Relaxed structures from a DFT study of interstitial H at the intrinsic stacking fault on (111) in AlAs (F-43m)

They can include metastable forms and reference structures, such as a clean host or a free molecule. Learned potentials proposed many of the starting structures, and made any amorphous part.

A guest at one site (Al96As96H, charge +1), relaxed in r2SCAN:
193
Lattice="12.0466 -6.9551 0 0 13.9102 0 0 0 26.2534" pbc="T T T"
As 6.023 -3.478 2.443
As 10.038 -3.477 2.443
As 0 0 2.443
As 4.015 0.002 2.448
As 8.03 0 2.443
As 2.007 3.478 2.445
As 6.022 3.478 2.445
As 10.038 3.478 2.443
As 0 6.955 2.448
As 4.015 6.955 2.445
As 8.029 6.955 2.448
As 2.007 10.432 2.443
Al 8.031 -4.636 3.256
Al 12.045 -4.637 3.256
Al 6.023 -1.16 3.256
Al 10.037 -1.158 3.256
Al 4.015 2.321 3.259
Al 8.031 2.318 3.256
Al 12.045 2.32 3.256
Al 2.009 5.795 3.259
Al 6.021 5.795 3.259
Al 10.039 5.797 3.256
Al 4.015 9.275 3.256
Al 2.007 12.75 3.256
As 8.034 -4.634 5.716
As 6.023 -1.163 5.716
As 10.034 -1.157 5.716
As -0.001 2.318 5.716
As 4.015 2.319 5.722
As 8.031 2.318 5.716
As 12.042 2.321 5.716
As 2.007 5.796 5.722
As 6.022 5.796 5.722
As 10.042 5.798 5.716
As 4.015 9.274 5.716
As 2.007 12.747 5.716
Al 10.039 -5.795 6.531
Al 4.015 -2.319 6.531
Al 8.03 -2.318 6.532
Al 12.04 -2.317 6.522
Al 2.005 1.154 6.522
Al 6.024 1.154 6.522
Al 10.038 1.16 6.531
Al 4.015 4.637 6.532
Al 8.036 4.638 6.522
Al 2.003 8.119 6.522
Al 6.026 8.119 6.522
Al -0.001 11.592 6.532
As 10.04 -5.794 8.994
As 8.03 -2.318 8.994
As 12.032 -2.312 8.982
As 2.005 1.144 8.982
As 6.024 1.144 8.982
As 10.036 1.161 8.994
As 4.015 4.637 9.013
As 8.045 4.643 8.982
As 1.995 8.124 8.982
As 6.035 8.124 8.982
As -0.001 11.592 8.994
As 4.015 11.59 8.994
Al 6.024 -3.473 9.817
Al 10.034 -3.479 9.817
Al 4.015 -0.004 9.811
Al 8.034 -0.003 9.817
Al 12.042 0.003 9.811
Al 1.977 3.461 9.772
Al 6.052 3.461 9.772
Al 10.043 3.477 9.817
Al 4.015 6.99 9.772
Al 8.034 6.958 9.811
Al 12.043 6.952 9.817
Al 2.006 10.438 9.817
As 6.024 -3.476 12.288
As 10.036 -3.477 12.288
As 4.015 -0.011 12.283
As 8.031 -0.002 12.288
As 12.036 0.006 12.283
As 1.946 3.443 12.254
As 6.084 3.442 12.254
As 10.04 3.478 12.288
As 4.015 7.026 12.254
As 8.04 6.961 12.283
As 12.045 6.953 12.288
As 2.006 10.435 12.288
Al 4.015 4.637 12.545
Al 10.046 -5.791 13.121
Al 8.03 -2.318 13.119
Al 12.023 -2.299 13.118
Al 2.012 1.13 13.118
Al 6.017 1.13 13.118
Al 10.03 1.164 13.121
Al 8.053 4.657 13.118
Al 1.978 8.125 13.118
Al 6.051 8.125 13.118
Al -0.001 11.592 13.119
Al 4.015 11.583 13.121
H 4.015 4.637 14.415
As 10.038 -5.796 15.586
As 4.015 -2.317 15.586
As 8.03 -2.318 15.585
As 12.036 -2.312 15.583
As 2.007 1.147 15.583
As 6.022 1.147 15.583
As 10.039 1.159 15.586
As 8.041 4.643 15.583
As 1.996 8.12 15.583
As 6.033 8.12 15.583
As -0.001 11.592 15.585
As 4.015 4.637 15.956
Al 6.024 -3.468 16.413
Al 10.029 -3.481 16.413
Al 4.015 -0.005 16.421
Al 8.038 -0.006 16.413
Al 12.041 0.003 16.421
Al 10.047 3.474 16.413
Al 12.038 6.949 16.413
Al 8.035 6.958 16.421
Al 2.006 10.443 16.413
Al 1.912 3.423 16.473
Al 6.118 3.423 16.473
Al 4.015 7.065 16.473
As 12.045 -6.956 18.868
As 6.023 -3.477 18.868
As 10.037 -3.478 18.868
As 4.015 -0.004 18.872
As 8.031 0 18.868
As 12.042 0.002 18.872
As 1.995 3.471 18.912
As 6.034 3.471 18.912
As 10.039 3.478 18.868
As 4.015 6.969 18.912
As 8.034 6.957 18.872
As 2.007 10.434 18.868
Al 8.03 -4.634 19.694
Al 12.028 -4.647 19.713
Al 6.026 -1.16 19.693
Al 10.036 -1.161 19.694
Al 4.015 2.305 19.706
Al 8.049 2.308 19.713
Al 1.995 5.803 19.706
Al 6.034 5.803 19.706
Al 10.04 5.794 19.693
Al 0 9.277 19.694
Al 4.015 9.295 19.713
Al 2.004 12.75 19.694
As 8.03 -4.636 22.147
As 2.006 -1.159 22.147
As 6.023 -1.159 22.147
As 10.038 -1.16 22.147
As 10.038 5.796 22.147
As 0 9.274 22.147
As 12.04 -4.64 22.161
As 4.015 2.317 22.156
As 8.036 2.315 22.161
As 2.005 5.797 22.156
As 6.024 5.797 22.156
As 4.015 9.28 22.161
Al 4.015 -2.312 22.973
Al 8.03 -2.318 22.967
Al 12.043 -2.318 22.971
Al 2.005 1.157 22.971
Al 6.024 1.157 22.971
Al 10.044 1.156 22.973
Al 4.015 4.637 22.97
Al 8.033 4.637 22.971
Al 2.006 8.117 22.971
Al 6.024 8.117 22.971
Al 10.033 8.111 22.973
Al -0.001 11.592 22.967
As 4.015 -2.315 25.427
As 8.03 -2.318 25.422
As 2.007 1.159 25.426
As 6.023 1.159 25.426
As 10.041 1.158 25.427
As -0.001 4.637 25.426
As 4.015 4.637 25.425
As 8.031 4.637 25.426
As 2.007 8.115 25.426
As 6.023 8.115 25.426
As 10.035 8.113 25.427
As -0.001 11.592 25.422
Al 12.045 -6.955 26.239
Al 6.023 -3.476 26.239
Al 10.037 -3.478 26.239
Al 4.015 0.002 26.243
Al 8.031 0 26.239
Al 2.007 3.478 26.24
Al 6.023 3.478 26.24
Al 10.039 3.478 26.239
Al 0.001 6.954 26.243
Al 4.015 6.956 26.24
Al 8.029 6.954 26.243
Al 2.007 10.434 26.239

A guest at one site (Al96As96H, charge +1), relaxed in r2SCAN:
193
Lattice="12.0466 -6.9551 0 0 13.9102 0 0 0 26.2534" pbc="T T T"
As 6.025 -3.476 2.439
As 10.032 -3.471 2.429
As 0.006 0.003 2.434
As 4.022 0 2.439
As 8.04 0 2.45
As 2.012 3.482 2.439
As 6.029 3.48 2.442
As 10.047 3.481 2.436
As 0.003 6.955 2.439
As 4.021 6.962 2.45
As 8.039 6.959 2.436
As 2.011 10.423 2.429
Al 12.041 -4.627 3.238
Al 2.014 12.739 3.238
Al 8.033 -4.634 3.258
Al 6.03 -1.16 3.261
Al 10.052 -1.162 3.272
Al 4.021 2.321 3.257
Al 8.043 2.323 3.255
Al 2.011 5.801 3.261
Al 6.034 5.802 3.255
Al 10.047 5.8 3.254
Al 0.005 9.273 3.258
Al 4.02 9.285 3.272
As 8.031 -4.631 5.717
As 12.027 -4.615 5.687
As 6.03 -1.163 5.718
As 10.064 -1.17 5.736
As 4.015 2.317 5.716
As 8.047 2.326 5.712
As 2.008 5.802 5.718
As 6.039 5.805 5.712
As 10.048 5.8 5.714
As 0.006 9.269 5.717
As 4.019 9.299 5.736
As 2.017 12.722 5.687
Al 1.977 1.141 6.445
Al 10.04 -5.792 6.534
Al 8.044 -2.313 6.547
Al 6.039 1.159 6.515
Al 10.048 1.151 6.542
Al 4.025 4.649 6.514
Al 8.043 4.643 6.544
Al 2.02 8.122 6.547
Al 6.022 8.125 6.542
Al 0.005 11.59 6.534
Al 4.025 -2.291 6.607
Al 0.029 4.629 6.607
As 1.841 1.062 8.857
As 8.063 -2.332 9.004
As 10.067 1.127 9
As 6.094 1.176 8.955
As 8.055 4.65 9.001
As 12.045 4.601 8.994
As 4.066 4.689 8.955
As 2.013 8.147 9.004
As 10.008 8.129 8.994
As 6.01 8.154 9
As 4.023 -2.13 9.058
As 0.168 4.548 9.058
Al 10.114 -3.459 9.82
Al 5.99 -3.416 9.816
Al 8.052 -0.019 9.825
Al 10.045 3.449 9.826
Al 6.031 3.482 9.808
Al 0.038 6.894 9.816
Al 11.965 6.908 9.825
Al 4.011 6.982 9.825
Al 8.01 6.974 9.826
Al 2.062 10.488 9.82
Al 3.958 0.472 9.948
Al 2.392 3.189 9.949
H 3.82 2.204 10.489
As 10.034 -3.479 12.288
As 0.003 0.001 12.291
As 4.005 -0.016 12.345
As 8.024 0.001 12.29
As 1.989 3.476 12.346
As 6.023 3.477 12.276
As 10.038 3.475 12.29
As 4.013 6.947 12.291
As -0.001 6.954 12.285
As 8.029 6.955 12.29
As 2.004 10.428 12.288
As 6.022 10.432 12.285
Al 10.041 -5.796 13.123
Al 8.029 -2.318 13.121
Al 12.029 -2.311 13.134
Al 6.016 1.165 13.133
Al 10.039 1.157 13.12
Al 4.017 4.627 13.133
Al 8.029 4.635 13.119
Al 2.008 8.111 13.121
Al 6.022 8.115 13.12
Al 0.002 11.593 13.123
Al 4.014 11.573 13.134
Al 2.01 1.16 13.172
As 8.025 -2.322 15.585
As 12.038 -2.32 15.595
As 1.992 1.149 15.624
As 6.021 1.159 15.595
As 10.034 1.154 15.583
As 4.015 4.635 15.595
As 8.026 4.634 15.583
As 12.04 4.632 15.587
As 2.002 8.11 15.585
As 6.017 8.112 15.584
As 10.032 8.111 15.587
As 4.01 11.585 15.595
Al 10.031 -3.482 16.415
Al 4.013 -0.005 16.419
Al 8.027 -0.005 16.413
Al 12.04 -0.002 16.414
Al 2.002 3.477 16.418
Al 6.021 3.475 16.418
Al 10.032 3.472 16.409
Al 12.03 6.945 16.426
Al 4.009 6.953 16.413
Al 8.023 6.951 16.409
Al 2 10.427 16.415
Al 6.018 10.427 16.414
As 10.035 -3.481 18.868
As 4.014 -0.002 18.871
As 8.03 -0.003 18.867
As 12.044 -0.001 18.867
As 2.005 3.477 18.871
As 6.022 3.476 18.87
As 10.035 3.474 18.864
As 12.039 6.95 18.876
As 4.013 6.955 18.867
As 8.027 6.953 18.864
As 2.003 10.43 18.868
As 6.022 10.43 18.867
Al 12.044 -4.639 19.689
Al 6.023 -1.162 19.689
Al 10.037 -1.162 19.688
Al 4.014 2.317 19.691
Al 8.029 2.315 19.688
Al 12.042 2.317 19.689
Al 2.006 5.796 19.689
Al 6.02 5.795 19.688
Al 10.031 5.791 19.691
Al 4.013 9.273 19.688
Al 8.028 9.27 19.689
Al 2.005 12.749 19.689
As 2.007 -1.16 22.143
As 6.022 -1.159 22.143
As 10.038 -1.161 22.143
As -0.001 2.317 22.143
As 4.016 2.318 22.146
As 8.031 2.317 22.143
As 12.045 2.317 22.143
As 2.008 5.794 22.143
As 6.022 5.796 22.143
As 10.035 5.793 22.144
As 4.015 9.273 22.143
As 8.029 9.272 22.143
Al 10.039 -5.797 22.959
Al 4.016 -2.319 22.961
Al 8.031 -2.318 22.96
Al 2.009 1.159 22.962
Al 6.025 1.158 22.964
Al 10.039 1.158 22.962
Al 0.001 4.636 22.961
Al 4.016 4.638 22.964
Al 8.03 4.635 22.963
Al 2.008 8.113 22.96
Al 6.023 8.114 22.962
Al 0 11.591 22.959
As 10.041 -5.795 25.415
As 4.017 -2.318 25.417
As 8.029 -2.316 25.416
As 2.011 1.16 25.418
As 6.028 1.159 25.421
As 10.04 1.159 25.419
As 0.002 4.636 25.417
As 4.019 4.64 25.421
As 8.033 4.637 25.419
As 2.01 8.11 25.416
As 6.025 8.115 25.419
As 0.003 11.592 25.415
Al 6.025 -3.477 26.235
Al 10.038 -3.475 26.227
Al 0.003 0.001 26.231
Al 4.021 0.001 26.235
Al 8.037 0 26.242
Al 2.012 3.48 26.235
Al 6.027 3.479 26.237
Al 10.043 3.479 26.233
Al 0.002 6.955 26.235
Al 4.019 6.959 26.242
Al 8.035 6.957 26.233
Al 2.011 10.429 26.227

A guest at one site (Al96As96H, charge +1), relaxed in r2SCAN:
193
Lattice="12.0466 -6.9551 0 0 13.9102 0 0 0 26.2534" pbc="T T T"
As 10.036 -3.482 2.439
As 4.017 -0.006 2.441
As 8.031 -0.005 2.442
As 12.044 -0.007 2.438
As 2.008 3.473 2.441
As 6.026 3.473 2.439
As 10.038 3.473 2.442
As 4.018 6.948 2.438
As 12.045 6.949 2.441
As 8.031 6.95 2.442
As 2.008 10.414 2.428
As 6.024 10.428 2.441
Al 12.044 -4.64 3.246
Al 4.019 2.315 3.246
Al 12.045 2.31 3.249
Al 2.008 5.793 3.244
Al 4.017 9.265 3.249
Al 2.008 12.73 3.225
Al 6.025 -1.165 3.254
Al 10.038 -1.166 3.252
Al 8.031 2.313 3.253
Al 6.024 5.79 3.253
Al 10.037 5.79 3.254
Al 8.031 9.268 3.253
As 12.038 -4.638 5.718
As 6.029 -1.167 5.72
As 10.038 -1.168 5.718
As 4.024 2.317 5.718
As 8.03 2.312 5.718
As 12.043 2.305 5.714
As 2.008 5.804 5.71
As 6.024 5.787 5.718
As 10.033 5.789 5.72
As 4.019 9.26 5.714
As 8.032 9.267 5.718
As 2.008 12.698 5.687
Al 2.008 1.119 6.404
Al 8.034 -2.329 6.54
Al 6.03 1.148 6.534
Al 10.036 1.151 6.531
Al 0.01 4.643 6.513
Al 4.005 4.643 6.513
Al 8.028 4.627 6.54
Al 12.032 4.618 6.525
Al 2.008 8.118 6.538
Al 6.026 8.106 6.531
Al 10.032 8.103 6.534
Al 4.03 11.573 6.525
As 2.008 0.778 8.866
As 10.031 -5.789 8.997
As 8.036 -2.318 9.002
As 11.995 -2.275 8.986
As 6.03 1.166 8.997
As 10.017 1.163 8.992
As 8.026 4.637 9.002
As 12.033 4.587 8.989
As 4.067 4.68 8.986
As 2.008 8.11 9.001
As 6.045 8.119 8.992
As 4.029 11.542 8.989
H 2.008 2.241 9.35
Al 6.045 -3.491 9.838
Al 8.032 -0.005 9.84
Al 12.022 0.047 9.839
Al 10.017 3.464 9.838
Al 8.03 6.95 9.84
Al 4.04 7.002 9.839
Al 2.008 10.419 9.842
Al 10.024 -3.482 9.862
Al 4.115 -0.086 9.857
Al 6.038 3.473 9.862
Al 11.947 6.869 9.857
Al 2.008 3.956 10.001
As 6.025 -3.471 12.299
As 10.038 -3.472 12.315
As 4.025 0.002 12.303
As 8.033 0.005 12.301
As 12.044 0.015 12.301
As 6.024 3.483 12.315
As 10.037 3.484 12.299
As 4.018 6.97 12.301
As 8.029 6.96 12.301
As 12.037 6.957 12.303
As 2.008 10.439 12.3
As 2.008 3.51 12.367
Al 10.029 -5.79 13.141
Al 8.026 -2.31 13.137
Al 2.008 1.145 13.113
Al 6.033 1.165 13.141
Al 10.034 1.17 13.136
Al 8.035 4.645 13.137
Al 2.008 8.124 13.137
Al 6.028 8.125 13.136
Al -0.001 11.588 13.135
Al 4.016 11.588 13.135
Al 12.019 -2.288 13.162
Al 4.042 4.667 13.162
As 10.038 -5.79 15.598
As 4.015 -2.313 15.594
As 8.03 -2.312 15.596
As 12.041 -2.307 15.613
As 2.008 1.169 15.575
As 6.024 1.165 15.598
As 10.037 1.166 15.595
As 4.021 4.648 15.613
As 8.033 4.643 15.596
As 2.008 8.12 15.596
As 6.025 8.122 15.595
As 0.001 11.597 15.594
Al 6.023 -3.471 16.417
Al 10.033 -3.473 16.422
Al 0.001 0.006 16.41
Al 4.014 0.006 16.41
Al 8.032 0.005 16.418
Al 12.045 0.013 16.423
Al 2.008 3.485 16.414
Al 6.03 3.482 16.422
Al 10.039 3.484 16.417
Al 4.018 6.969 16.423
Al 8.03 6.96 16.418
Al 2.008 10.438 16.416
As 6.023 -3.474 18.87
As 10.037 -3.475 18.874
As 0.002 0.004 18.864
As 4.013 0.004 18.864
As 8.031 0.004 18.871
As 2.008 3.479 18.867
As 6.025 3.48 18.874
As 10.04 3.481 18.87
As -0.001 6.96 18.874
As 4.016 6.96 18.874
As 8.031 6.959 18.871
As 2.008 10.436 18.869
Al 8.029 -4.634 19.69
Al 2.008 -1.156 19.686
Al 6.022 -1.155 19.685
Al 10.038 -1.156 19.69
Al 0 2.32 19.687
Al 4.016 2.32 19.687
Al 8.033 2.321 19.69
Al 2.008 5.798 19.686
Al 6.024 5.799 19.69
Al 10.04 5.8 19.685
Al 0 9.278 19.69
Al 4.015 9.278 19.69
As 8.03 -4.636 22.145
As 2.008 -1.159 22.143
As 6.023 -1.158 22.142
As 10.039 -1.159 22.146
As 0 2.318 22.143
As 4.015 2.318 22.143
As 8.032 2.319 22.146
As 2.008 5.794 22.142
As 6.023 5.796 22.146
As 10.04 5.797 22.142
As 0 9.274 22.145
As 4.015 9.274 22.145
Al 10.039 -5.796 22.959
Al 4.016 -2.317 22.959
Al 8.03 -2.318 22.959
Al 2.008 1.159 22.959
Al 6.024 1.159 22.959
Al 10.039 1.159 22.96
Al 0 4.636 22.958
Al 4.016 4.636 22.958
Al 8.032 4.637 22.959
Al 2.008 8.112 22.956
Al 6.023 8.114 22.96
Al 0 11.593 22.959
As 8.03 -2.32 25.418
As 2.008 1.156 25.419
As 6.024 1.156 25.418
As 10.039 1.157 25.419
As 0 4.633 25.418
As 4.016 4.633 25.418
As 8.032 4.635 25.418
As 2.008 8.107 25.414
As 6.024 8.112 25.419
As 10.038 8.111 25.418
As 0 11.589 25.418
As 4.016 11.589 25.418
Al 10.038 -3.481 26.229
Al 4.017 -0.003 26.231
Al 8.032 -0.003 26.232
Al 2.008 3.474 26.23
Al 6.024 3.475 26.229
Al 10.039 3.475 26.232
Al -0.001 6.951 26.229
Al 4.016 6.951 26.229
Al 8.031 6.952 26.232
Al 12.045 6.953 26.231
Al 2.008 10.425 26.222
Al 6.023 10.43 26.232

A guest at one site (Al96As96H, charge +1), relaxed in r2SCAN:
193
Lattice="12.0466 -6.9551 0 0 13.9102 0 0 0 26.2534" pbc="T T T"
Al 6.028 -3.476 -0.001
Al 10.034 -3.459 0.016
Al 4.137 -0.042 0.022
Al 8.052 -0.011 -0.001
Al 10.008 3.435 0
Al 6.033 3.484 0.002
Al 2.032 3.605 0.022
Al 0.003 6.959 -0.001
Al 4.016 6.98 -0.001
Al 7.978 6.95 0
Al 2.021 10.42 0.016
Al 11.632 6.716 0.164
As 10.021 -3.474 2.462
As 4.01 -0.002 2.462
As 8.024 -0.003 2.454
As 12.04 -0.005 2.454
As 2.003 3.474 2.462
As 6.021 3.476 2.454
As 10.03 3.47 2.456
As 12.027 6.945 2.524
As 4.009 6.951 2.454
As 8.019 6.952 2.456
As 2.002 10.416 2.462
As 6.015 10.43 2.454
Al 12.026 -4.613 3.283
Al 6.023 -1.167 3.286
Al 10.031 -1.154 3.285
Al 4.018 2.321 3.282
Al 8.022 2.311 3.283
Al 12.036 2.309 3.284
Al 2.001 5.8 3.286
Al 6.012 5.792 3.283
Al 9.998 5.773 3.319
Al 4.016 9.265 3.285
Al 8.017 9.27 3.284
Al 2.018 12.722 3.283
As 12.042 -4.639 5.733
As 6.018 -1.162 5.737
As 10.034 -1.161 5.736
As 4.012 2.317 5.733
As 8.025 2.315 5.736
As 12.041 2.314 5.735
As 2.003 5.794 5.737
As 6.017 5.794 5.736
As 4.011 9.271 5.736
As 8.024 9.271 5.735
As 2.003 12.749 5.733
As 10.026 5.789 5.759
Al 8.027 -2.32 6.557
Al 12.041 -2.318 6.557
Al 2.005 1.158 6.553
Al 6.019 1.156 6.557
Al 10.033 1.157 6.558
Al 4.01 4.635 6.557
Al 8.016 4.628 6.566
Al 12.044 4.63 6.558
Al 2.003 8.112 6.557
Al 6.018 8.111 6.558
Al 10.031 8.116 6.558
Al 4.012 11.588 6.557
As 8.028 -2.32 9.01
As 12.043 -2.32 9.009
As 2.005 1.158 9.007
As 6.019 1.158 9.01
As 10.036 1.158 9.01
As 4.012 4.635 9.01
As 8.025 4.634 9.016
As 12.045 4.635 9.01
As 2.005 8.113 9.01
As 6.02 8.113 9.01
As 10.036 8.114 9.01
As 4.012 11.591 9.009
Al 10.036 -3.478 9.835
Al 4.012 -0.001 9.834
Al 8.028 -0.001 9.834
Al 12.044 -0.001 9.834
Al 2.005 3.476 9.834
Al 6.018 3.475 9.838
Al 10.037 3.476 9.834
Al 4.012 6.954 9.834
Al 8.028 6.955 9.834
Al 12.044 6.954 9.833
Al 2.006 10.431 9.835
Al 6.02 10.432 9.834
As 6.023 -3.477 12.297
As 10.038 -3.477 12.298
As 0 0 12.297
As 4.014 0 12.297
As 8.03 0 12.298
As 2.007 3.477 12.297
As 6.022 3.477 12.301
As 10.039 3.477 12.297
As -0.001 6.955 12.297
As 4.015 6.955 12.298
As 8.031 6.957 12.297
As 2.008 10.432 12.298
Al 10.039 -5.795 13.119
Al 4.015 -2.318 13.119
Al 8.03 -2.318 13.119
Al 2.007 1.159 13.12
Al 6.022 1.158 13.12
Al 10.038 1.159 13.119
Al -0.001 4.637 13.119
Al 4.014 4.637 13.12
Al 8.032 4.638 13.116
Al 2.007 8.114 13.119
Al 6.022 8.115 13.119
Al 0 11.592 13.119
As 10.042 -5.794 15.585
As 4.018 -2.317 15.586
As 8.032 -2.317 15.586
As 2.01 1.161 15.587
As 6.025 1.16 15.586
As 10.04 1.16 15.586
As 0.002 4.639 15.586
As 4.017 4.639 15.586
As 8.037 4.641 15.581
As 2.009 8.116 15.586
As 6.024 8.116 15.586
As 0.003 11.594 15.585
Al 6.026 -3.476 16.399
Al 10.041 -3.475 16.396
Al 0.002 0.002 16.397
Al 4.018 0.001 16.398
Al 8.033 0.001 16.399
Al 2.009 3.48 16.398
Al 6.03 3.482 16.389
Al 10.042 3.479 16.395
Al 0.002 6.958 16.399
Al 4.017 6.957 16.399
Al 8.033 6.958 16.395
Al 2.01 10.434 16.396
As 6.039 3.487 18.848
As 6.027 -3.475 18.861
As 10.041 -3.473 18.858
As 0.003 0.003 18.86
As 4.02 0.002 18.861
As 8.035 0.002 18.861
As 2.011 3.482 18.861
As 10.045 3.479 18.857
As 0.003 6.958 18.861
As 4.019 6.958 18.861
As 8.035 6.961 18.857
As 2.012 10.433 18.858
Al 4.033 2.329 19.645
Al 8.035 -4.633 19.672
Al 2.011 -1.16 19.665
Al 6.029 -1.158 19.672
Al 10.043 -1.156 19.673
Al 0 2.323 19.665
Al 8.038 2.321 19.669
Al 2.011 5.801 19.672
Al 6.029 5.802 19.669
Al 10.04 5.797 19.663
Al 0.005 9.276 19.672
Al 4.02 9.276 19.673
As 8.037 -4.632 22.138
As 12.042 -4.628 22.137
As 6.031 -1.16 22.138
As 10.044 -1.156 22.137
As 4.059 2.344 22.108
As 8.043 2.322 22.133
As 2.011 5.804 22.138
As 6.032 5.805 22.133
As 10.031 5.792 22.129
As 0.007 9.277 22.138
As 4.02 9.277 22.137
As 2.012 12.743 22.137
Al 2.039 1.178 22.824
Al 6.045 1.156 22.945
Al 12.035 4.643 22.933
Al 4.023 4.658 22.945
Al 10.038 8.102 22.933
Al 4.028 -2.318 22.953
Al 8.04 -2.316 22.958
Al 10.046 1.161 22.952
Al 0.006 4.649 22.953
Al 8.026 4.635 22.956
Al 2.014 8.122 22.958
Al 6.028 8.12 22.952
As 2.335 1.349 25.285
As 8.031 -2.322 25.42
As 12.038 -2.315 25.418
As 10.044 1.14 25.414
As 6.071 1.172 25.411
As 8.033 4.638 25.42
As 12.034 4.571 25.407
As 4.05 4.672 25.411
As 2.005 8.117 25.42
As 6.008 8.13 25.414
As 9.975 8.137 25.407
As 4.014 11.584 25.418
H 1.075 0.621 25.788

A guest at one site (Al96As96H, charge +1), relaxed in r2SCAN:
193
Lattice="12.0466 -6.9551 0 0 13.9102 0 0 0 26.2534" pbc="T T T"
Al 3.962 0.457 0.114
Al 2.386 3.198 0.118
H 3.82 2.204 0.637
As 10.03 -3.479 2.441
As 8.023 -0.001 2.445
As 12.041 -0.003 2.441
As 6.014 3.474 2.443
As 10.032 3.472 2.445
As 12.035 6.949 2.44
As 4.009 6.951 2.445
As 8.021 6.954 2.445
As 2.001 10.427 2.44
As 6.016 10.431 2.441
As 4 -0.02 2.513
As 1.981 3.477 2.514
Al 12.025 -4.644 3.28
Al 6.026 -1.168 3.278
Al 10.037 -1.162 3.265
Al 4.008 2.315 3.286
Al 8.022 2.319 3.267
Al 12.044 2.315 3.261
Al 2 5.804 3.278
Al 6.019 5.79 3.268
Al 10.031 5.793 3.265
Al 4.011 9.275 3.266
Al 8.026 9.274 3.261
Al 1.991 12.737 3.28
As 12.039 -4.644 5.736
As 6.023 -1.16 5.735
As 10.036 -1.16 5.724
As 4.021 2.323 5.747
As 8.027 2.316 5.726
As 12.044 2.318 5.722
As 2.006 5.798 5.735
As 6.018 5.796 5.726
As 10.032 5.793 5.725
As 4.012 9.274 5.725
As 8.028 9.274 5.722
As 1.996 12.75 5.736
Al 4.012 -2.317 6.544
Al 8.031 -2.32 6.547
Al 12.044 -2.32 6.544
Al 2.011 1.162 6.549
Al 10.038 1.159 6.542
Al 8.025 4.635 6.544
Al 12.039 4.634 6.548
Al 2.005 8.117 6.547
Al 6.021 8.116 6.542
Al 10.032 8.11 6.548
Al 6.023 1.16 6.556
Al 4.015 4.638 6.556
As 4.013 -2.317 9.003
As 8.031 -2.319 9.005
As 12.045 -2.319 9.003
As 2.006 1.159 9.007
As 6.025 1.158 9.011
As 10.038 1.159 9.001
As 4.015 4.641 9.011
As 8.028 4.636 9.003
As 12.042 4.636 9.005
As 2.006 8.117 9.005
As 6.022 8.116 9.001
As 10.034 8.113 9.005
Al 6.021 -3.477 9.827
Al 10.038 -3.479 9.829
Al 4.014 0 9.831
Al 8.032 -0.001 9.831
Al 12.045 0 9.827
Al 2.006 3.478 9.831
Al 6.022 3.478 9.832
Al 10.034 3.476 9.829
Al 4.014 6.959 9.831
Al 8.027 6.954 9.829
Al 12.044 6.954 9.829
Al 2.005 10.434 9.829
As 6.025 -3.475 12.292
As 10.041 -3.475 12.294
As 0.003 0.003 12.293
As 4.019 0.003 12.295
As 8.035 0.003 12.295
As 2.011 3.481 12.295
As 6.025 3.48 12.297
As 10.04 3.479 12.294
As 0.002 6.957 12.292
As 4.019 6.959 12.295
As 8.032 6.957 12.294
As 2.01 10.435 12.294
Al 10.043 -5.793 13.118
Al 4.02 -2.315 13.12
Al 8.035 -2.314 13.119
Al 2.013 1.163 13.121
Al 6.03 1.162 13.123
Al 10.044 1.162 13.122
Al 0.005 4.641 13.12
Al 4.021 4.642 13.123
Al 8.036 4.64 13.122
Al 2.012 8.117 13.119
Al 6.028 8.119 13.122
Al 0.004 11.595 13.118
As 10.038 -5.795 15.581
As 4.014 -2.318 15.583
As 8.026 -2.316 15.582
As 2.009 1.16 15.584
As 6.026 1.159 15.588
As 10.038 1.159 15.585
As -0.001 4.636 15.583
As 4.016 4.64 15.588
As 8.031 4.637 15.585
As 2.007 8.11 15.582
As 6.022 8.115 15.585
As 0 11.592 15.581
Al 10.033 -3.476 16.397
Al 4.016 -0.001 16.405
Al 8.033 -0.002 16.412
Al 12.044 -0.002 16.405
Al 2.007 3.479 16.405
Al 6.023 3.478 16.407
Al 10.039 3.478 16.403
Al 4.015 6.958 16.412
Al 8.031 6.956 16.403
Al 12.045 6.955 16.401
Al 2.006 10.427 16.398
Al 6.02 10.432 16.405
As 10.03 -3.471 18.85
As 2.009 10.423 18.85
As 6.023 -3.476 18.86
As 0.004 0.003 18.855
As 4.02 0.001 18.859
As 8.038 0 18.871
As 2.01 3.482 18.859
As 6.027 3.48 18.863
As 10.045 3.481 18.857
As 0.001 6.954 18.86
As 4.019 6.962 18.871
As 8.037 6.959 18.857
Al 8.03 -4.635 19.683
Al 12.038 -4.628 19.662
Al 6.027 -1.161 19.687
Al 10.048 -1.163 19.697
Al 4.018 2.32 19.681
Al 8.039 2.323 19.681
Al 2.008 5.8 19.686
Al 6.031 5.801 19.681
Al 10.043 5.799 19.68
Al 0.001 9.272 19.683
Al 4.017 9.284 19.697
Al 2.011 12.739 19.663
As 8.028 -4.631 22.138
As 12.024 -4.617 22.108
As 6.027 -1.163 22.14
As 4.013 2.318 22.137
As 8.044 2.326 22.135
As 2.006 5.801 22.14
As 6.036 5.804 22.135
As 10.044 5.799 22.135
As 0.003 9.269 22.138
As 2.014 12.722 22.109
As 10.06 -1.17 22.157
As 4.016 9.299 22.157
Al 1.977 1.142 22.869
Al 6.037 1.159 22.943
Al 4.022 4.649 22.942
Al 10.037 -5.794 22.958
Al 4.021 -2.291 23.031
Al 8.041 -2.314 22.971
Al 10.046 1.151 22.968
Al 0.027 4.628 23.03
Al 8.04 4.642 22.972
Al 2.017 8.121 22.971
Al 6.019 8.125 22.968
Al 0.001 11.589 22.958
As 1.839 1.062 25.28
As 8.058 -2.33 25.425
As 10.065 1.127 25.423
As 6.088 1.178 25.38
As 8.051 4.649 25.426
As 12.043 4.599 25.414
As 4.063 4.686 25.379
As 2.011 8.145 25.425
As 10.003 8.13 25.413
As 6.008 8.154 25.423
As 4.019 -2.134 25.479
As 0.159 4.548 25.478
Al 10.112 -3.459 26.234
Al 5.993 -3.414 26.234
Al 8.052 -0.015 26.239
Al 6.034 3.484 26.232
Al 10.045 3.452 26.242
Al 0.041 6.898 26.234
Al 11.96 6.906 26.236
Al 4.012 6.983 26.239
Al 8.011 6.973 26.242
Al 2.061 10.488 26.234
